Relaxed crystal structures

ScCu2Si2 (I4/mmm), relaxed in LDA:
{"group": "I4/mmm", "cell": {"a": 3.736, "c": 9.908}, "sites": [["Sc", "2a", 0, 0, 0], ["Cu", "4d", 0, 0.5, 0.25], ["Si", "4e", 0, 0, 0.3864]]}

Sc6Cu16Si7 (Fm-3m), relaxed in LDA:
{"group": "Fm-3m", "cell": {"a": 11.465}, "sites": [["Sc", "24e", 0.204, 0, 0], ["Cu", "32f", 0.1707, 0.1707, 0.1707], ["Cu", "32f", 0.3814, 0.3814, 0.3814], ["Si", "4b", 0.5, 0.5, 0.5], ["Si", "24d", 0, 0.25, 0.25]]}

NbCu4Si2 (P42/mnm), relaxed in r2SCAN:
{"group": "P4_2/mnm", "cell": {"a": 6.945, "c": 3.718}, "sites": [["Nb", "2b", 0, 0, 0.5], ["Cu", "8i", 0.0964, 0.3451, 0], ["Si", "4g", 0.2061, 0.7939, 0]]}

VCuSi (P4/nmm), relaxed in LDA:
{"group": "P4/nmm", "origin": 2, "cell": {"a": 3.373, "c": 6.354}, "sites": [["Cu", "2a", 0.75, 0.25, 0], ["Si", "2c", 0.25, 0.25, 0.2575], ["V", "2c", 0.25, 0.25, 0.6343]]}

Cu2NbSi (Cmcm), relaxed in LDA:
{"group": "Cmcm", "cell": {"a": 3.53, "b": 16.545, "c": 3.513}, "sites": [["Nb", "4c", 0, 0.3063, 0.25], ["Si", "4c", 0, 0.1492, 0.25], ["Cu", "4c", 0, 0.5533, 0.25], ["Cu", "4c", 0, 0.9441, 0.25]]}

MoCuSi (P4/nmm), relaxed in r2SCAN:
{"group": "P4/nmm", "origin": 2, "cell": {"a": 3.454, "c": 6.598}, "sites": [["Cu", "2a", 0.75, 0.25, 0], ["Si", "2c", 0.25, 0.25, 0.2561], ["Mo", "2c", 0.25, 0.25, 0.6463]]}

TiCuSi (P4/nmm), relaxed in LDA:
{"group": "P4/nmm", "origin": 2, "cell": {"a": 3.519, "c": 6.363}, "sites": [["Cu", "2a", 0.75, 0.25, 0], ["Si", "2c", 0.25, 0.25, 0.2493], ["Ti", "2c", 0.25, 0.25, 0.6459]]}

VCuSi (P4/nmm), relaxed in r2SCAN:
{"group": "P4/nmm", "origin": 2, "cell": {"a": 3.417, "c": 6.435}, "sites": [["Cu", "2a", 0.75, 0.25, 0], ["Si", "2c", 0.25, 0.25, 0.2565], ["V", "2c", 0.25, 0.25, 0.6335]]}

TiCuSi (P4/nmm), relaxed in r2SCAN:
{"group": "P4/nmm", "origin": 2, "cell": {"a": 3.573, "c": 6.451}, "sites": [["Cu", "2a", 0.75, 0.25, 0], ["Si", "2c", 0.25, 0.25, 0.2483], ["Ti", "2c", 0.25, 0.25, 0.6459]]}
